Relaxed structures from a DFT study of interstitial O in amorphous In-Ga oxide (In:Ga = 1:2)

They can include metastable forms and reference structures, such as a clean host or a free molecule. Learned potentials proposed many of the starting structures, and made any amorphous part.

A periodic cell (Ga48In24O109, charge -2), relaxed in HSE06:
181
Lattice="13.1812 0 0 0 13.1812 0 0 0 13.1812" pbc="T T T"
O 5.918 10.734 0.016
In 1.322 8.735 0.147
Ga 8.191 0.563 0.217
O 8.042 8.633 0.195
In 3.762 10.854 0.171
O 1.643 1.859 0.52
O 3.041 4.603 0.605
O 7.921 5.307 0.593
In 11.964 6.549 0.909
O 5.224 7.268 0.9
O 8.525 12.081 0.907
Ga 4.839 0.574 1.038
O 8.698 2.133 1.046
Ga 9.68 8.735 0.967
In 7.024 3.456 1.059
O 3.281 12.708 1.054
O 1.699 10.534 1.356
Ga 10.501 11.788 1.389
In 7.236 7.08 1.5
Ga 6.9 11.34 1.481
Ga 0.766 12.101 1.598
O 4.635 2.282 1.726
In 10.731 2.098 1.847
O 12.312 11.294 1.967
O 9.339 7.304 2.056
O 2.194 8.06 2.088
O 4.206 10.054 2.245
O 10.073 10.094 2.166
Ga 1.262 2.004 2.293
O 12.73 2.779 2.306
Ga 2.421 4.828 2.283
O 12.484 8.027 2.311
O 5.725 12.573 2.296
O 11.096 5.194 2.413
O 0.683 5.559 2.42
O 10.449 0.099 2.474
O 7.27 10.032 2.631
In 4.305 7.743 2.761
O 1.067 0.255 2.884
Ga 12.132 9.755 2.987
O 6.629 3.535 3.078
Ga 2.389 9.903 3.088
O 2.346 3.19 3.189
Ga 12.592 4.409 3.158
Ga 0.863 7.454 3.219
O 3.499 5.825 3.36
O 6.274 7.338 3.351
Ga 4.667 11.449 3.379
Ga 9.965 6.247 3.458
Ga 8.754 10.146 3.642
In 4.701 2.758 3.702
O 10.239 2.329 3.872
O 0.677 9.57 3.87
O 2.902 11.621 3.991
Ga 9.61 0.348 4.148
O 8.35 5.68 4.122
O 7.921 1.106 4.194
In 8.165 3.372 4.421
O 3.418 8.866 4.362
O 8.8 8.558 4.595
O 11.252 9.938 4.583
O 8.882 11.715 4.577
Ga 1.727 12.917 4.574
Ga 7.494 7.233 4.681
O 10.973 6.935 4.8
O 5.836 11.502 4.789
Ga 6.684 0.025 4.94
O 5.064 0.991 4.872
O 1.157 6.786 4.875
O 12.352 4.365 4.958
O 4.399 3.961 5.333
In 2.859 5.456 5.337
Ga 11.213 2.943 5.505
O 0.312 12.188 5.461
O 2.393 1.112 5.603
O 12.678 1.744 5.636
Ga 10.49 8.553 5.657
O 9.641 3.935 5.751
O 10.369 0.236 5.878
In 12.62 6.25 5.939
In 13.056 10.144 5.86
Ga 3.142 8.716 6.138
Ga 12.175 13.176 6.308
O 7.221 3.254 6.351
O 6.889 7.582 6.425
Ga 3.995 0.846 6.486
O 3.758 6.97 6.466
O 1.56 4.483 6.587
O 12.17 8.385 6.553
In 9.367 11.69 6.72
O 7.221 12.749 6.719
In 1.059 2.487 6.808
Ga 5.484 3.652 6.785
O 1.685 9.603 6.798
In 5.635 11.111 6.798
O 9.432 9.574 6.91
O 11.622 11.333 7.134
O 4.518 9.42 7.197
Ga 5.402 6.842 7.318
Ga 8.892 3.392 7.353
O 5.017 2.016 7.469
O 10.85 2.813 7.524
O 4.303 12.51 7.482
Ga 7.991 8.702 7.603
O 5.413 5.098 7.87
O 0.071 6.358 7.875
O 10.478 7.031 7.898
O 12.241 0.584 8.07
O 7.14 10.325 8.071
In 6.759 1.082 8.241
O 8.732 1.683 8.158
O 2.018 1.434 8.333
Ga 12.114 7.786 8.425
Ga 10.439 1.022 8.537
Ga 1.251 5.005 8.522
O 0.212 3.433 8.649
O 8.567 4.615 8.713
Ga 1.472 9.91 8.655
O 2.935 4.076 8.853
O 12.855 9.57 8.884
O 9.89 12.374 8.914
Ga 11.643 3.488 9.018
O 8.089 7.585 8.983
Ga 11.626 11.039 8.99
O 1.798 11.705 8.958
O 5.326 7.481 9.056
Ga 4.325 9.027 9.067
Ga 9.589 6.186 9.229
In 0.644 0.222 9.355
O 2.617 8.813 9.462
In 3.69 12.297 9.632
Ga 6.722 11.156 9.693
Ga 2.772 2.413 9.826
O 6.603 2.558 9.818
O 11.005 4.944 9.834
O 4.971 10.591 9.818
O 6.497 12.942 9.823
In 4.416 5.048 9.915
O 4.093 1.111 9.97
O 11.029 2.012 10.099
Ga 7.606 4.008 10.188
O 1.131 5.774 10.206
Ga 6.945 7.04 10.293
O 11.801 7.556 10.307
O 12.415 12.191 10.339
O 10.649 10.176 10.384
O 6.353 5.314 10.556
O 1.382 1.343 11.024
O 8.72 6.363 10.963
O 7.864 10.656 11.034
In 9.604 11.876 11.041
In 12.421 5.75 11.123
In 5.703 1.413 11.281
O 3.324 3.598 11.309
O 3.749 6.349 11.433
Ga 11.632 8.969 11.405
O 6.076 8.215 11.479
Ga 10.011 2.178 11.626
O 8.825 3.601 11.595
O 9.016 0.606 11.724
O 3.068 12.014 11.666
In 2.027 5.293 12.021
O 13.155 9.847 12.087
Ga 12.661 11.619 12.075
O 0.22 4.242 12.257
Ga 6.995 9.598 12.265
In 0.082 2.271 12.423
Ga 9.164 5.316 12.392
Ga 4.527 7.624 12.425
Ga 2.402 0.334 12.588
O 4.002 1.348 12.608
O 5.824 3.304 12.622
O 3.28 8.962 12.648
O 10.933 5.474 12.698
O 10.912 11.758 12.752
O 0.507 6.884 12.863
O 11.277 2.041 12.981
O 11.028 8.339 13.039
O 6.405 0.533 13.082
Ga 4.014 3.168 13.08
O 0.539 12.759 13.055
